Relaxed crystal structures

NaPb (P4/mmm), relaxed in r2SCAN:
{"group": "P4/mmm", "cell": {"a": 3.348, "c": 4.975}, "sites": [["Na", "1a", 0, 0, 0], ["Pb", "1d", 0.5, 0.5, 0.5]]}

NaTl (P4/mmm), relaxed in r2SCAN:
{"group": "P4/mmm", "cell": {"a": 3.471, "c": 4.509}, "sites": [["Na", "1a", 0, 0, 0], ["Tl", "1d", 0.5, 0.5, 0.5]]}
